Relaxed structures: Fm-3m TaC(100) on Pnnm CrB4(100)

8 cells of TaC(100) on 5 of CrB4(100), with [011] along [01-1]; the film is strained by +1.0% and −3.3% in the plane and +0.5% along its normal. The learned potential PET-MAD placed the film on the substrate, for up to three pairs of terminations. DFT then relaxed up to 6 Å on each side of the interface, with the rest of the substrate held and the rest of the film rigid, and the same atoms of each slab alone.

The interface (100 B, 48 C, 25 Cr and 48 Ta atoms), relaxed in r2SCAN+rVV10:
221
Lattice="2.8451 5.4516 0 -11.3805 5.4516 0 0 0 38.4" pbc="T T F"
B -1.425 0.831 7.303
B -9.96 6.283 7.303
B -7.115 6.283 7.303
B -4.27 6.283 7.303
B -1.425 6.283 7.303
B -2.849 1.748 7.385
B -0.003 1.748 7.385
B -8.539 7.199 7.385
B -5.694 7.199 7.385
B -2.849 7.199 7.385
B -7.115 4.333 7.562
B -4.27 4.333 7.562
B -1.425 4.333 7.562
B 1.42 4.333 7.562
B -7.116 9.785 7.562
B -5.694 3.399 7.798
B -2.849 3.399 7.798
B -0.004 3.399 7.798
B -8.539 8.851 7.798
B -5.694 8.851 7.798
Cr -8.537 5.439 8.531
Cr -5.691 5.439 8.531
Cr -2.846 5.439 8.531
Cr -0.001 5.439 8.531
Cr -8.537 10.89 8.531
B -2.845 2.029 9.312
B 0 2.029 9.312
B -8.535 7.48 9.312
B -5.69 7.48 9.312
B -2.845 7.48 9.312
B -5.69 3.711 9.657
B -2.844 3.711 9.657
B 0.001 3.711 9.657
B -8.535 9.163 9.657
B -5.69 9.163 9.657
B -1.423 0.999 9.861
B -9.958 6.451 9.861
B -7.113 6.451 9.861
B -4.268 6.451 9.861
B -1.423 6.451 9.861
B -7.114 4.73 10.176
B -4.269 4.73 10.176
B -1.424 4.73 10.176
B 1.421 4.73 10.176
B -7.114 10.182 10.176
Cr -4.269 2.728 10.926
Cr -1.424 2.728 10.926
Cr 1.421 2.728 10.926
Cr -7.114 8.179 10.926
Cr -4.269 8.179 10.926
B -1.423 0.717 11.695
B -9.958 6.169 11.695
B -7.113 6.169 11.695
B -4.268 6.169 11.695
B -1.423 6.169 11.695
B -7.113 4.47 11.988
B -4.268 4.47 11.988
B -1.423 4.47 11.988
B 1.423 4.47 11.988
B -7.113 9.921 11.988
B -2.845 1.744 12.22
B 0 1.744 12.22
B -8.535 7.195 12.22
B -5.69 7.195 12.22
B -2.845 7.195 12.22
B -5.69 3.443 12.512
B -2.845 3.443 12.512
B 0 3.443 12.512
B -8.535 8.895 12.512
B -5.69 8.895 12.512
Cr 0 0 13.28
Cr -8.535 5.452 13.28
Cr -5.69 5.452 13.28
Cr -2.845 5.452 13.28
Cr 0 5.452 13.28
B -0.005 2.007 14.03
B -8.528 7.456 14.029
B -2.863 1.994 14.075
B -5.676 7.449 14.068
B -2.843 7.442 14.095
B -0.004 3.706 14.328
B -8.529 9.157 14.321
B -5.689 3.703 14.376
B -2.865 3.7 14.362
B -5.672 9.157 14.351
B -1.426 0.976 14.598
B -9.96 6.429 14.561
B -7.106 6.424 14.602
B -4.26 6.42 14.662
B -1.43 6.415 14.675
B -1.433 4.697 14.825
B 1.429 4.722 14.805
B -7.111 10.179 14.825
B -7.107 4.729 14.883
B -4.271 4.715 14.885
Cr -1.403 2.736 15.593
Cr 1.428 2.734 15.572
Cr -7.133 8.189 15.583
Cr -4.282 2.736 15.662
Cr -4.257 8.196 15.654
B -1.382 0.794 16.436
B -9.992 6.213 16.393
B -7.138 6.221 16.454
B -4.263 6.226 16.543
B -1.409 6.252 16.618
B -1.398 4.502 16.713
B 1.468 4.49 16.662
B -7.159 9.925 16.66
B -7.135 4.509 16.819
B -4.282 4.483 16.832
B -8.559 7.205 16.83
B 0.025 3.54 16.943
B -2.799 1.768 17.023
B 0.029 1.785 16.958
B -5.719 7.285 16.994
B -8.549 8.946 17.051
B -5.73 8.989 17.115
B -5.706 3.537 17.207
B -2.803 3.459 17.183
B -2.869 7.214 17.16
Cr 0.162 5.397 17.908
Cr -11.369 5.455 17.911
Cr -8.697 5.459 17.886
Cr -2.801 5.304 18.017
Cr -5.75 5.603 18.009
C -1.405 0.713 19.52
C -9.956 4.872 19.545
Ta -2.237 2.759 19.696
C 0.006 3.528 19.736
C -8.52 7.527 19.765
Ta -6.282 8.278 19.81
Ta 0.707 1.516 19.903
C -7.087 3.473 19.948
C -2.829 4.865 19.931
C -5.671 6.188 19.891
Ta -9.237 9.515 19.94
C -4.257 2.13 19.955
Ta -4.953 4.104 20.003
Ta -3.528 6.96 19.97
Ta -7.728 5.523 20.106
Ta -0.787 5.549 20.111
C -2.112 2.79 22.041
C -6.389 8.262 22.049
Ta -1.392 0.765 22.066
C 0.726 1.441 22.067
Ta -0.006 3.486 22.143
C -4.964 4.168 22.148
C 2.143 4.159 22.085
Ta -9.959 4.839 22.063
Ta -2.851 4.811 22.122
Ta -5.649 6.235 22.117
C -3.538 6.885 22.14
Ta -8.526 7.559 22.148
Ta -4.225 2.123 22.21
Ta -7.109 3.48 22.189
C -7.805 5.527 22.188
C -0.701 5.524 22.189
C -1.404 0.752 24.337
Ta 0.726 1.435 24.288
Ta -2.119 2.792 24.346
Ta 2.148 4.166 24.286
C -9.949 4.845 24.339
Ta -7.816 5.526 24.343
Ta -0.693 5.521 24.344
Ta -6.397 8.253 24.328
C -4.252 2.118 24.408
C -7.1 3.481 24.398
C 0.018 3.476 24.367
Ta -4.969 4.163 24.358
C -2.827 4.842 24.379
C -5.675 6.21 24.377
Ta -3.521 6.894 24.357
C -8.526 7.573 24.369
Ta -1.407 0.755 26.598
C 0.726 1.436 26.598
Ta -4.253 2.118 26.598
C -2.119 2.799 26.598
Ta -7.098 3.481 26.598
Ta 0.015 3.481 26.598
C -4.964 4.162 26.598
C 2.149 4.162 26.598
Ta -9.943 4.844 26.598
Ta -2.83 4.843 26.598
C -7.809 5.525 26.598
C -0.696 5.525 26.598
Ta -5.675 6.206 26.598
C -3.541 6.888 26.598
Ta -8.52 7.569 26.598
C -6.386 8.251 26.598
Ta 0.727 1.437 28.775
Ta -2.118 2.8 28.775
Ta -4.963 4.162 28.775
Ta 2.15 4.162 28.775
Ta -7.808 5.525 28.775
Ta -0.695 5.525 28.775
Ta -3.54 6.888 28.775
Ta -6.385 8.251 28.775
C -1.407 0.754 28.853
C -4.252 2.117 28.853
C -7.097 3.48 28.853
C 0.016 3.48 28.853
C -9.942 4.843 28.853
C -2.829 4.843 28.853
C -5.674 6.206 28.853
C -8.519 7.569 28.853
Ta -1.402 0.758 30.918
Ta -4.247 2.121 30.918
Ta -7.092 3.484 30.918
Ta 0.021 3.484 30.918
Ta -9.937 4.847 30.918
Ta -2.825 4.847 30.918
Ta -5.67 6.21 30.918
Ta -8.515 7.572 30.918
C 0.732 1.438 31.153
C -2.113 2.801 31.153
C -4.958 4.164 31.153
C 2.155 4.164 31.153
C -7.803 5.527 31.153
C -0.69 5.527 31.153
C -3.535 6.89 31.153
C -6.381 8.253 31.153

The strained slab of Fm-3m TaC(100) alone (48 C and 48 Ta atoms), relaxed in r2SCAN+rVV10:
96
Lattice="2.8451 5.4516 0 -11.3805 5.4516 0 0 0 25.6" pbc="T T F"
C -0.008 3.398 7.122
C -2.853 4.761 7.122
C -5.699 6.124 7.122
C 1.414 6.124 7.122
C -8.544 7.487 7.122
C -1.431 7.487 7.122
C -4.276 8.849 7.122
C -7.121 10.212 7.122
Ta 0.703 1.353 7.339
Ta -2.142 2.716 7.339
Ta -4.987 4.079 7.339
Ta 2.125 4.079 7.339
Ta -7.832 5.442 7.339
Ta -0.72 5.442 7.339
Ta -3.565 6.805 7.339
Ta -6.41 8.168 7.339
C 0.703 1.354 9.414
C -2.142 2.717 9.414
C -4.987 4.079 9.414
C 2.126 4.079 9.414
C -7.832 5.442 9.414
C -0.72 5.442 9.414
C -3.565 6.805 9.414
C -6.41 8.168 9.414
Ta -0.008 3.398 9.477
Ta -2.854 4.761 9.477
Ta -5.698 6.124 9.477
Ta 1.414 6.124 9.477
Ta -8.544 7.487 9.477
Ta -1.431 7.487 9.477
Ta -4.276 8.849 9.477
Ta -7.121 10.212 9.477
Ta 0.704 1.354 11.635
Ta -2.142 2.717 11.635
Ta -4.987 4.08 11.635
Ta 2.126 4.08 11.635
Ta -7.832 5.442 11.635
Ta -0.719 5.442 11.635
Ta -3.564 6.805 11.635
Ta -6.409 8.168 11.635
C -0.008 3.398 11.702
C -2.853 4.761 11.702
C -5.698 6.124 11.702
C 1.415 6.124 11.702
C -8.543 7.487 11.702
C -1.431 7.487 11.702
C -4.276 8.85 11.702
C -7.121 10.213 11.702
C 0.703 1.354 13.915
C -2.142 2.716 13.915
Ta -0.008 3.398 13.915
C -4.987 4.079 13.915
C 2.126 4.079 13.915
Ta -2.853 4.761 13.915
C -7.832 5.442 13.915
C -0.72 5.442 13.915
Ta -5.699 6.124 13.915
Ta 1.414 6.124 13.915
C -3.565 6.805 13.915
Ta -8.544 7.487 13.915
Ta -1.431 7.487 13.915
C -6.41 8.168 13.915
Ta -4.276 8.85 13.915
Ta -7.121 10.212 13.915
Ta 0.704 1.354 16.092
Ta -2.141 2.717 16.092
Ta -4.986 4.08 16.092
Ta 2.127 4.08 16.092
Ta -7.831 5.442 16.092
Ta -0.719 5.443 16.092
Ta -3.564 6.805 16.092
Ta -6.409 8.168 16.092
C -0.007 3.397 16.171
C -2.853 4.76 16.171
C -5.698 6.123 16.171
C 1.415 6.123 16.171
C -8.543 7.486 16.171
C -1.43 7.486 16.171
C -4.275 8.849 16.171
C -7.12 10.212 16.171
Ta -0.003 3.401 18.236
Ta -2.848 4.764 18.236
Ta -5.693 6.127 18.236
Ta 1.42 6.127 18.236
Ta -8.538 7.49 18.236
Ta -1.425 7.49 18.236
Ta -4.271 8.852 18.236
Ta -7.116 10.215 18.236
C -2.136 2.718 18.47
C -4.981 4.081 18.47
C -7.827 5.444 18.47
C -0.714 5.444 18.47
C -10.672 6.807 18.47
C -3.559 6.807 18.47
C -6.404 8.17 18.47
C -9.249 9.533 18.47

The interface (100 B, 48 C, 25 Cr and 48 Ta atoms), relaxed in r2SCAN+rVV10:
221
Lattice="2.8451 5.4516 0 -11.3805 5.4516 0 0 0 38.4" pbc="T T F"
B -7.113 4.138 7.157
B -4.268 4.138 7.157
B -1.423 4.138 7.157
B 1.422 4.138 7.157
B -7.113 9.59 7.157
B -5.692 3.291 7.441
B -2.847 3.291 7.441
B -0.002 3.291 7.441
B -8.537 8.743 7.441
B -5.692 8.743 7.441
Cr -8.536 5.406 7.975
Cr -5.691 5.406 7.975
Cr -2.846 5.406 7.975
Cr -0.001 5.406 7.975
Cr -8.536 10.858 7.975
B -2.845 2.039 8.759
B 0 2.039 8.759
B -8.535 7.491 8.759
B -5.69 7.491 8.759
B -2.845 7.491 8.759
B -1.422 1.048 9.199
B -5.689 3.728 9.154
B -2.844 3.728 9.154
B 0.001 3.728 9.154
B -9.957 6.5 9.199
B -7.112 6.5 9.199
B -4.267 6.5 9.199
B -1.422 6.5 9.199
B -8.534 9.18 9.154
B -5.689 9.18 9.154
B -7.114 4.769 9.611
B -4.269 4.769 9.611
B -1.424 4.769 9.611
B 1.421 4.769 9.611
B -7.114 10.221 9.611
Cr -4.269 2.729 10.433
Cr -1.424 2.729 10.433
Cr 1.421 2.729 10.433
Cr -7.114 8.181 10.433
Cr -4.269 8.181 10.433
B -1.422 0.719 11.122
B -9.958 6.171 11.122
B -7.113 6.17 11.122
B -4.268 6.171 11.122
B -1.422 6.171 11.122
B -7.112 4.478 11.45
B -4.267 4.478 11.45
B -1.422 4.478 11.45
B 1.423 4.478 11.45
B -7.112 9.93 11.45
B -2.845 1.744 11.672
B 0 1.744 11.672
B -8.535 7.195 11.672
B -5.69 7.195 11.672
B -2.845 7.195 11.672
B -5.69 3.443 11.964
B -2.845 3.443 11.964
B 0 3.443 11.964
B -8.535 8.895 11.964
B -5.69 8.895 11.964
Cr 0 0 12.732
Cr -8.535 5.452 12.732
Cr -5.69 5.452 12.732
Cr -2.845 5.452 12.732
Cr 0 5.452 12.732
B -2.845 2.009 13.5
B 0 2.009 13.5
B -8.535 7.46 13.5
B -5.69 7.46 13.5
B -2.845 7.46 13.5
B -5.693 3.716 13.816
B -2.852 3.714 13.802
B 0.002 3.718 13.793
B -8.534 9.162 13.791
B -5.681 9.159 13.802
B -1.418 0.986 14.01
B -9.96 6.43 14.021
B -7.115 6.42 14.031
B -4.266 6.424 14.034
B -1.429 6.438 14.016
B -1.428 4.739 14.326
B 1.427 4.736 14.312
B -7.111 10.17 14.316
B -7.114 4.731 14.365
B -4.27 4.738 14.356
Cr -1.388 2.735 15.038
Cr 1.416 2.727 15.046
Cr -7.126 8.173 15.046
Cr -4.287 2.729 15.071
Cr -4.265 8.164 15.075
B -1.395 0.718 15.847
B -1.419 6.152 15.848
B -9.96 6.118 15.853
B -7.131 6.11 15.876
B -4.263 6.109 15.878
B -1.434 4.447 16.23
B 1.435 4.457 16.212
B -7.095 9.876 16.249
B -2.822 1.747 16.263
B -7.112 4.397 16.321
B -4.274 4.411 16.319
B -5.704 7.144 16.304
B -2.855 7.143 16.337
B -8.525 7.199 16.318
B -0.031 1.786 16.369
B -2.82 3.427 16.648
B -0.008 3.505 16.638
B -8.531 8.923 16.617
B -5.7 8.85 16.645
B -5.687 3.39 16.769
Cr 0 5.534 17.35
Cr -0.036 0.061 17.502
Cr -8.54 5.492 17.524
Cr -5.718 5.493 17.546
Cr -2.777 5.462 17.542
B -9.993 6.968 17.5
B -2.77 2.19 17.935
B -5.751 7.623 17.923
B -2.81 7.497 18.033
B -8.591 7.767 17.953
B 0.043 2.477 18.207
B -1.42 1.191 18.457
B -4.412 6.778 18.551
B -1.243 6.822 18.619
B -7.245 7.079 18.653
Ta -4.335 3.684 19.36
C -0.747 0.405 19.726
C 0.552 3.144 19.746
C -4.975 5.802 19.751
Ta -9.887 6.596 19.778
C -9.218 4.524 19.899
C -2.289 4.495 19.968
Ta -7.104 5.13 20.133
Ta -0.115 5.178 20.131
Ta -8.506 9.272 20.056
C -3.681 1.781 20.182
Ta -1.551 2.565 20.195
C -6.363 3.201 20.207
Ta -2.907 6.572 20.248
C -7.745 7.224 20.183
Ta -5.67 7.974 20.166
C -9.994 6.563 22.183
C -8.574 9.293 22.212
Ta -0.745 0.411 22.254
Ta -3.609 1.796 22.344
C -1.469 2.464 22.322
Ta 0.662 3.122 22.251
C -4.302 3.837 22.323
Ta -9.271 4.546 22.296
Ta -2.22 4.51 22.346
C -7.132 5.203 22.308
C -0.042 5.184 22.251
Ta -5.003 5.855 22.349
Ta -7.845 7.26 22.276
C -5.718 7.928 22.329
Ta -6.391 3.146 22.36
C -2.88 6.551 22.388
Ta -8.568 9.288 24.45
C -0.746 0.422 24.506
Ta -1.449 2.461 24.489
C 0.684 3.15 24.508
C -9.289 4.522 24.537
Ta -7.155 5.201 24.52
Ta -0.027 5.192 24.451
Ta -9.995 6.562 24.516
Ta -2.885 6.554 24.539
C -7.864 7.242 24.547
Ta -5.726 7.93 24.499
C -3.59 1.786 24.576
C -6.438 3.158 24.585
Ta -4.305 3.824 24.572
C -2.169 4.507 24.565
C -5.018 5.876 24.552
Ta -0.746 0.426 26.777
Ta -3.591 1.789 26.777
C -1.458 2.47 26.777
Ta -6.436 3.152 26.777
Ta 0.676 3.152 26.777
C -4.303 3.833 26.777
Ta -9.282 4.515 26.777
Ta -2.169 4.515 26.777
C -7.148 5.196 26.777
C -0.035 5.196 26.777
Ta -5.014 5.878 26.777
C -9.993 6.559 26.777
C -2.88 6.559 26.777
Ta -7.859 7.24 26.777
C -5.725 7.922 26.777
C -8.57 9.285 26.777
C -0.745 0.425 29.033
C -3.59 1.788 29.033
Ta -1.456 2.471 28.954
C -6.436 3.151 29.033
C 0.677 3.151 29.033
Ta -4.302 3.833 28.954
C -9.281 4.514 29.033
C -2.168 4.514 29.033
Ta -7.147 5.196 28.954
Ta -0.034 5.196 28.954
C -5.013 5.877 29.033
Ta -9.992 6.559 28.954
Ta -2.879 6.559 28.954
C -7.858 7.24 29.033
Ta -5.724 7.922 28.954
Ta -8.569 9.285 28.954
Ta -0.741 0.429 31.098
Ta -3.586 1.792 31.098
Ta -6.431 3.155 31.098
Ta 0.682 3.155 31.098
Ta -9.276 4.518 31.098
Ta -2.163 4.518 31.098
Ta -5.008 5.88 31.098
Ta -7.854 7.243 31.098
C -1.452 2.472 31.332
C -4.297 3.835 31.332
C -7.142 5.198 31.332
C -0.029 5.198 31.332
C -9.987 6.561 31.332
C -2.874 6.561 31.332
C -5.719 7.924 31.332
C -8.565 9.287 31.332

The interface (100 B, 48 C, 25 Cr and 48 Ta atoms), relaxed in r2SCAN+rVV10:
221
Lattice="2.8451 5.4516 0 -11.3805 5.4516 0 0 0 38.4" pbc="T T F"
Cr -4.265 2.754 7.242
Cr -1.42 2.754 7.242
Cr 1.425 2.754 7.242
Cr -7.11 8.205 7.242
Cr -4.265 8.205 7.242
B -1.422 0.821 8.097
B -9.957 6.272 8.097
B -7.112 6.272 8.097
B -4.267 6.272 8.097
B -1.422 6.272 8.097
B -7.113 4.541 8.201
B -4.268 4.541 8.201
B -1.423 4.541 8.201
B 1.422 4.541 8.201
B -7.113 9.992 8.201
B -2.843 1.781 8.387
B 0.002 1.781 8.387
B -8.533 7.233 8.387
B -5.688 7.233 8.387
B -2.843 7.233 8.387
B -5.688 3.562 8.628
B -2.843 3.562 8.628
B 0.002 3.563 8.628
B -8.533 9.014 8.628
B -5.688 9.014 8.628
Cr 0 0.028 9.577
Cr -8.535 5.479 9.577
Cr -5.69 5.479 9.577
Cr -2.845 5.479 9.577
Cr 0 5.479 9.577
B -2.844 1.976 10.397
B 0.001 1.976 10.397
B -8.534 7.428 10.397
B -5.689 7.428 10.397
B -2.844 7.428 10.397
B -5.69 3.682 10.548
B -2.845 3.682 10.548
B 0.001 3.682 10.548
B -8.535 9.134 10.548
B -5.69 9.134 10.548
B -1.421 0.978 10.848
B -9.957 6.429 10.848
B -7.111 6.429 10.848
B -4.266 6.429 10.848
B -1.421 6.429 10.848
B -7.114 4.711 11.123
B -4.269 4.711 11.123
B -1.424 4.711 11.123
B 1.422 4.711 11.123
B -7.114 10.163 11.123
Cr -4.268 2.726 11.902
Cr -1.423 2.726 11.902
Cr 1.423 2.726 11.902
Cr -7.113 8.177 11.902
Cr -4.268 8.177 11.902
B -1.423 0.717 12.67
B -9.958 6.169 12.67
B -7.113 6.169 12.67
B -4.268 6.169 12.67
B -1.423 6.169 12.67
B -7.113 4.47 12.963
B -4.268 4.47 12.963
B -1.423 4.47 12.963
B 1.423 4.47 12.963
B -7.113 9.921 12.963
B -2.845 1.744 13.194
B 0 1.744 13.194
B -8.535 7.195 13.194
B -5.69 7.195 13.194
B -2.845 7.195 13.194
B -5.69 3.443 13.487
B -2.845 3.443 13.487
B 0 3.443 13.487
B -8.535 8.895 13.487
B -5.69 8.895 13.487
Cr -8.528 5.457 14.27
Cr -5.696 5.457 14.272
Cr -2.847 5.455 14.267
Cr 0 5.451 14.251
Cr -8.533 10.898 14.263
B -2.856 1.997 15.01
B -0.004 2.012 14.991
B -2.845 7.436 15.033
B -8.527 7.474 15.007
B -5.673 7.46 15.064
B -5.707 3.693 15.32
B -2.839 3.704 15.317
B -0.008 3.719 15.309
B -8.516 9.171 15.316
B -5.669 9.168 15.358
B -1.433 0.992 15.494
B -9.952 6.438 15.499
B -7.111 6.458 15.527
B -4.27 6.427 15.603
B -1.415 6.396 15.621
B -4.277 4.708 15.766
B -1.414 4.707 15.776
B 1.421 4.748 15.839
B -7.096 4.743 15.871
B -7.111 10.193 15.878
Cr -4.288 2.737 16.558
Cr -1.411 2.681 16.571
Cr 1.396 2.728 16.563
Cr -7.066 8.183 16.7
Cr -4.277 8.165 16.734
B -1.409 0.677 17.325
B -10.027 6.136 17.334
B -7.1 6.141 17.32
B -4.254 6.166 17.449
B -1.372 6.107 17.49
B 1.422 4.44 17.644
B -4.211 4.486 17.644
B -8.579 7.113 17.565
B -0.003 1.675 17.736
B -2.848 3.389 17.834
B -7.004 4.492 17.772
B -7.11 9.919 17.79
B -2.717 7.151 18.026
B -2.757 1.656 18.147
B -5.574 3.462 18.073
B -1.469 4.356 18.079
B -5.807 6.982 18.136
B -0.002 3.351 18.178
B -8.669 8.829 18.163
B -5.555 9.045 18.288
Ta -8.617 5.78 19.364
C -5.131 2.577 19.548
C -0.705 3.937 19.595
C -2.126 1.219 19.828
C -6.389 6.612 19.789
C -9.186 7.973 19.796
C -7.867 3.859 19.938
Ta -1.487 5.997 19.891
Ta -2.869 3.284 20.044
Ta 1.482 4.647 20.002
Ta -7.142 8.685 20.022
Ta 0.098 1.842 20.093
Ta -5.659 4.607 20.1
C -10.657 5.295 20.062
C -3.565 5.282 20.107
Ta -4.294 7.245 20.086
C -8.531 5.966 22.137
Ta -2.159 1.199 22.151
C -0.017 1.882 22.223
Ta -4.978 2.544 22.233
C -2.85 3.239 22.217
Ta -7.844 3.939 22.183
Ta -0.726 3.944 22.169
C -5.71 4.593 22.213
C 1.417 4.608 22.161
Ta -10.642 5.286 22.238
C -1.429 5.97 22.152
Ta -6.438 6.64 22.221
C -4.28 7.334 22.185
Ta -9.244 7.996 22.185
C -7.121 8.681 22.186
Ta -3.576 5.283 22.282
C -2.142 1.19 24.424
Ta -0.002 1.882 24.381
C -4.991 2.553 24.43
Ta -2.859 3.227 24.402
C -7.843 3.923 24.438
C -0.724 3.919 24.404
Ta -5.704 4.604 24.393
Ta 1.432 4.605 24.365
Ta -8.55 5.962 24.435
Ta -1.439 5.954 24.407
C -6.421 6.645 24.444
Ta -4.292 7.327 24.38
C -9.254 8.007 24.429
Ta -7.124 8.688 24.402
C -10.675 5.285 24.463
C -3.563 5.28 24.479
Ta -2.145 1.192 26.668
C -0.011 1.874 26.668
Ta -4.99 2.555 26.668
C -2.857 3.237 26.668
Ta -7.835 3.918 26.668
Ta -0.723 3.918 26.668
C -5.702 4.6 26.668
C 1.411 4.6 26.668
Ta -10.681 5.281 26.668
Ta -3.568 5.281 26.668
C -8.547 5.963 26.668
C -1.434 5.963 26.668
Ta -6.413 6.644 26.668
C -4.279 7.325 26.668
Ta -9.258 8.007 26.668
C -7.124 8.688 26.668
Ta -0.01 1.874 28.844
Ta -2.856 3.237 28.844
Ta -5.701 4.6 28.844
Ta 1.412 4.6 28.844
Ta -8.546 5.963 28.844
Ta -1.433 5.963 28.844
Ta -4.278 7.326 28.844
Ta -7.123 8.689 28.844
C -2.144 1.192 28.923
C -4.989 2.555 28.923
C -7.835 3.918 28.923
C -0.722 3.918 28.923
C -10.68 5.28 28.923
C -3.567 5.28 28.923
C -6.412 6.643 28.923
C -9.257 8.006 28.923
Ta -2.14 1.195 30.988
Ta -4.985 2.558 30.988
Ta -7.83 3.921 30.988
Ta -0.717 3.921 30.988
Ta -10.675 5.284 30.988
Ta -3.562 5.284 30.988
Ta -6.407 6.647 30.988
Ta -9.252 8.01 30.988
C -0.006 1.876 31.223
C -2.851 3.239 31.223
C -5.696 4.601 31.223
C 1.417 4.601 31.223
C -8.541 5.964 31.223
C -1.428 5.964 31.223
C -4.273 7.327 31.223
C -7.118 8.69 31.223
